Relaxed structures from a DFT study of Cl2 adsorbed on Si(111), with one H on each top Si atom

They can include metastable forms and reference structures, such as a clean host or a free molecule. Learned potentials proposed many of the starting structures, and made any amorphous part.

A slab (Cl2H18Si54), relaxed in r2SCAN+rVV10 with the first 27 atoms held:
74
Lattice="11.531 0 0 -5.7655 9.9862 0 0 0 27" pbc="T T F"
H 1.922 1.11 5
H 5.766 1.11 5
H 9.609 1.11 5
H 0 4.438 5
H 3.844 4.438 5
H 7.687 4.438 5
H -1.922 7.767 5
H 1.922 7.767 5
H 5.766 7.767 5
Si 1.922 1.11 6.496
Si 5.766 1.11 6.496
Si 9.609 1.11 6.496
Si 0 4.438 6.496
Si 3.844 4.438 6.496
Si 7.687 4.438 6.496
Si -1.922 7.767 6.496
Si 1.922 7.767 6.496
Si 5.766 7.767 6.496
Si 0 0 7.28
Si 3.844 0 7.28
Si 7.687 0 7.28
Si -1.922 3.329 7.28
Si 1.922 3.329 7.28
Si 5.766 3.329 7.28
Si -3.844 6.657 7.28
Si 0 6.657 7.28
Si 3.844 6.657 7.28
Si -0.001 0 9.63
Si 3.843 0.001 9.62
Si 7.692 0 9.63
Si -1.921 3.328 9.629
Si 1.921 3.329 9.63
Si 5.768 3.331 9.63
Si 0.002 6.653 9.63
Si 3.845 6.657 9.633
Si 7.687 6.655 9.629
Si 0.001 2.219 10.418
Si 3.845 2.216 10.404
Si 7.689 2.219 10.418
Si -1.921 5.547 10.418
Si 1.925 5.547 10.427
Si 5.766 5.548 10.427
Si -3.841 8.877 10.404
Si 0 8.877 10.399
Si 3.846 8.874 10.427
Si 3.844 2.216 12.748
Si -3.84 8.879 12.748
Si -0.017 8.886 12.745
Si 0.002 2.218 12.77
Si 7.689 2.219 12.769
Si -1.921 5.546 12.769
Si 1.926 5.538 12.786
Si 5.767 5.547 12.783
Si 3.854 8.877 12.786
Si 1.927 1.106 13.521
Si 5.763 1.112 13.522
Si 9.611 1.113 13.538
Si -0.002 4.435 13.539
Si 3.852 4.42 13.537
Si 7.691 4.436 13.538
Si -1.925 7.768 13.522
Si 1.906 7.776 13.493
Si 5.785 7.769 13.536
H 1.937 1.101 15.017
H 5.754 1.1 15.017
H 9.611 1.117 15.034
H 3.865 4.34 15.025
H -0.006 4.433 15.034
H 7.697 4.433 15.033
H -1.92 7.782 15.017
H 1.805 7.835 15.002
H 5.862 7.798 15.025
Cl 3.336 6.952 16.278
Cl 4.784 6.116 17.431

A slab (Cl2H18Si54), relaxed in r2SCAN+rVV10 with the first 27 atoms held:
74
Lattice="11.531 0 0 -5.7655 9.9862 0 0 0 27" pbc="T T F"
H 1.922 1.11 5
H 5.766 1.11 5
H 9.609 1.11 5
H 0 4.438 5
H 3.844 4.438 5
H 7.687 4.438 5
H -1.922 7.767 5
H 1.922 7.767 5
H 5.766 7.767 5
Si 1.922 1.11 6.496
Si 5.766 1.11 6.496
Si 9.609 1.11 6.496
Si 0 4.438 6.496
Si 3.844 4.438 6.496
Si 7.687 4.438 6.496
Si -1.922 7.767 6.496
Si 1.922 7.767 6.496
Si 5.766 7.767 6.496
Si 0 0 7.28
Si 3.844 0 7.28
Si 7.687 0 7.28
Si -1.922 3.329 7.28
Si 1.922 3.329 7.28
Si 5.766 3.329 7.28
Si -3.844 6.657 7.28
Si 0 6.657 7.28
Si 3.844 6.657 7.28
Si 0.001 0.002 9.629
Si 3.844 0 9.629
Si 7.686 0.001 9.63
Si -1.921 3.328 9.633
Si 1.921 3.327 9.629
Si 5.767 3.325 9.63
Si -3.84 6.658 9.63
Si -0.001 6.658 9.63
Si 3.841 6.659 9.621
Si 0 2.219 10.426
Si 3.844 2.218 10.417
Si 7.69 2.218 10.426
Si -1.92 5.546 10.426
Si 1.924 5.548 10.406
Si 5.764 5.549 10.398
Si -3.843 8.877 10.417
Si 0 8.877 10.419
Si 3.845 8.875 10.406
Si 5.746 5.559 12.744
Si 0.001 2.219 12.781
Si 3.844 2.218 12.769
Si 7.691 2.209 12.784
Si -1.912 5.55 12.785
Si 1.922 5.55 12.752
Si -3.842 8.877 12.769
Si 0.001 8.876 12.771
Si 3.842 8.876 12.752
Si 1.924 1.108 13.537
Si 5.763 1.107 13.538
Si 9.617 1.095 13.54
Si 0.016 4.439 13.54
Si 3.839 4.439 13.523
Si 7.67 4.448 13.486
Si -1.921 7.771 13.539
Si 1.926 7.765 13.524
Si 5.763 7.771 13.523
H 9.627 1.031 15.03
H 1.929 1.105 15.032
H 5.759 1.106 15.033
H 0.078 4.462 15.03
H 3.847 4.452 15.018
H 7.563 4.509 14.997
H -1.922 7.774 15.034
H 1.934 7.76 15.019
H 5.755 7.757 15.018
Cl 9.033 3.667 16.306
Cl -1.102 2.868 17.553

A slab (Cl2H18Si54), relaxed in r2SCAN+rVV10 with the first 27 atoms held:
74
Lattice="11.531 0 0 -5.7655 9.9862 0 0 0 27" pbc="T T F"
H 1.922 1.11 5
H 5.766 1.11 5
H 9.609 1.11 5
H 0 4.438 5
H 3.844 4.438 5
H 7.687 4.438 5
H -1.922 7.767 5
H 1.922 7.767 5
H 5.766 7.767 5
Si 1.922 1.11 6.496
Si 5.766 1.11 6.496
Si 9.609 1.11 6.496
Si 0 4.438 6.496
Si 3.844 4.438 6.496
Si 7.687 4.438 6.496
Si -1.922 7.767 6.496
Si 1.922 7.767 6.496
Si 5.766 7.767 6.496
Si 0 0 7.28
Si 3.844 0 7.28
Si 7.687 0 7.28
Si -1.922 3.329 7.28
Si 1.922 3.329 7.28
Si 5.766 3.329 7.28
Si -3.844 6.657 7.28
Si 0 6.657 7.28
Si 3.844 6.657 7.28
Si 0 0 9.628
Si 3.844 0 9.629
Si 7.688 0.003 9.631
Si 1.922 3.328 9.629
Si 5.768 3.326 9.631
Si 9.607 3.325 9.632
Si -3.843 6.659 9.628
Si 0.004 6.657 9.627
Si 3.841 6.657 9.627
Si 0.001 2.219 10.416
Si 3.845 2.219 10.416
Si 7.688 2.218 10.436
Si -1.919 5.548 10.407
Si 1.923 5.546 10.419
Si 5.764 5.548 10.408
Si -3.843 8.877 10.416
Si 0.001 8.876 10.412
Si 3.844 8.876 10.412
Si 0.001 2.217 12.767
Si 3.845 2.217 12.767
Si 7.689 2.214 12.8
Si 1.923 5.548 12.771
Si -1.907 5.557 12.757
Si 5.753 5.557 12.757
Si -3.843 8.878 12.768
Si 0.003 8.877 12.761
Si 3.843 8.877 12.761
Si 1.924 1.11 13.531
Si 5.758 1.101 13.541
Si 9.62 1.101 13.541
Si 0.002 4.434 13.532
Si 3.845 4.434 13.532
Si 7.689 4.459 13.491
Si -1.918 7.771 13.528
Si 1.923 7.768 13.53
Si 5.765 7.771 13.528
H 1.924 1.11 15.026
H 5.726 1.065 15.033
H 9.652 1.066 15.033
H -0.007 4.439 15.027
H 3.854 4.439 15.027
H 7.691 4.564 15
H -1.914 7.763 15.023
H 1.924 7.774 15.025
H 5.762 7.763 15.023
Cl 7.679 2.945 16.461
Cl 7.668 1.427 17.808

A slab (Cl2H18Si54), relaxed in r2SCAN+rVV10 with the first 27 atoms held:
74
Lattice="11.531 0 0 -5.7655 9.9862 0 0 0 27" pbc="T T F"
H 1.922 1.11 5
H 5.766 1.11 5
H 9.609 1.11 5
H 0 4.438 5
H 3.844 4.438 5
H 7.687 4.438 5
H -1.922 7.767 5
H 1.922 7.767 5
H 5.766 7.767 5
Si 1.922 1.11 6.496
Si 5.766 1.11 6.496
Si 9.609 1.11 6.496
Si 0 4.438 6.496
Si 3.844 4.438 6.496
Si 7.687 4.438 6.496
Si -1.922 7.767 6.496
Si 1.922 7.767 6.496
Si 5.766 7.767 6.496
Si 0 0 7.28
Si 3.844 0 7.28
Si 7.687 0 7.28
Si -1.922 3.329 7.28
Si 1.922 3.329 7.28
Si 5.766 3.329 7.28
Si -3.844 6.657 7.28
Si 0 6.657 7.28
Si 3.844 6.657 7.28
Si 0 0 9.628
Si 7.688 0 9.629
Si -1.922 3.329 9.629
Si 1.921 3.328 9.628
Si 5.768 3.333 9.631
Si -0.002 6.66 9.627
Si 3.848 6.657 9.631
Si 7.685 6.656 9.631
Si -1.92 9.983 9.626
Si 0 2.219 10.416
Si 3.845 2.217 10.406
Si 7.688 2.219 10.416
Si -1.921 5.548 10.413
Si 1.922 5.549 10.408
Si 5.766 5.548 10.436
Si -3.842 8.876 10.411
Si 0.002 8.877 10.419
Si 3.844 8.877 10.415
Si 0 2.218 12.768
Si 3.844 2.203 12.756
Si 7.69 2.22 12.767
Si -1.923 5.549 12.762
Si 1.909 5.554 12.758
Si 5.77 5.551 12.8
Si -3.842 8.875 12.759
Si 0.001 8.876 12.771
Si 3.846 8.877 12.766
Si 1.921 1.105 13.527
Si 5.77 1.11 13.531
Si 9.61 1.109 13.53
Si -0.004 4.437 13.528
Si 3.827 4.427 13.492
Si 7.699 4.434 13.542
Si -1.922 7.766 13.53
Si 1.926 7.769 13.532
Si 5.77 7.78 13.539
H 1.93 1.105 15.022
H 5.761 1.116 15.027
H 9.61 1.108 15.026
H 0.002 4.443 15.023
H 3.739 4.368 15.001
H 7.743 4.423 15.034
H -1.928 7.764 15.025
H 1.928 7.759 15.027
H 5.787 7.832 15.031
Cl 5.118 5.247 16.454
Cl 6.41 6.078 17.779

A slab (Cl2H18Si54), relaxed in r2SCAN+rVV10 with the first 27 atoms held:
74
Lattice="11.531 0 0 -5.7655 9.9862 0 0 0 27" pbc="T T F"
H 1.922 1.11 5
H 5.766 1.11 5
H 9.609 1.11 5
H 0 4.438 5
H 3.844 4.438 5
H 7.687 4.438 5
H -1.922 7.767 5
H 1.922 7.767 5
H 5.766 7.767 5
Si 1.922 1.11 6.496
Si 5.766 1.11 6.496
Si 9.609 1.11 6.496
Si 0 4.438 6.496
Si 3.844 4.438 6.496
Si 7.687 4.438 6.496
Si -1.922 7.767 6.496
Si 1.922 7.767 6.496
Si 5.766 7.767 6.496
Si 0 0 7.28
Si 3.844 0 7.28
Si 7.687 0 7.28
Si -1.922 3.329 7.28
Si 1.922 3.329 7.28
Si 5.766 3.329 7.28
Si -3.844 6.657 7.28
Si 0 6.657 7.28
Si 3.844 6.657 7.28
Si 0.009 0.013 9.625
Si 3.836 0.013 9.625
Si 1.923 3.34 9.629
Si 5.773 3.334 9.635
Si 9.602 3.333 9.636
Si -0.029 6.628 9.647
Si 3.873 6.629 9.647
Si 1.921 9.933 9.573
Si -3.843 6.666 9.654
Si 7.688 2.15 10.306
Si 0 2.235 10.417
Si 3.846 2.235 10.417
Si 1.923 5.556 10.426
Si -3.843 8.891 10.438
Si -0.005 8.867 10.354
Si 3.85 8.869 10.354
Si -1.962 5.535 10.515
Si 5.808 5.537 10.514
Si 7.691 2.136 12.617
Si 0.033 8.945 12.673
Si 3.813 8.943 12.673
Si 0.002 2.27 12.769
Si 3.845 2.271 12.769
H 7.692 3.632 12.769
Si 1.924 5.589 12.778
Si -3.843 8.928 12.795
Si -1.903 5.642 12.918
Si 5.753 5.64 12.917
Si 5.769 1.147 13.487
Si 9.612 1.145 13.487
Si 1.924 1.165 13.538
Si 1.923 7.828 13.489
Si -1.848 7.908 13.533
Si 5.695 7.906 13.531
Si 0.02 4.474 13.586
Si 3.83 4.475 13.586
Si 7.691 5.099 14.195
H 5.812 1.071 14.975
H 9.57 1.069 14.975
H 1.924 1.169 15.032
H 1.924 7.875 14.983
H -1.684 8.055 15.003
H 5.531 8.054 15.002
H 0.082 4.429 15.078
H 3.77 4.43 15.078
Cl 7.696 3.437 15.462
Cl 7.688 6.499 15.768
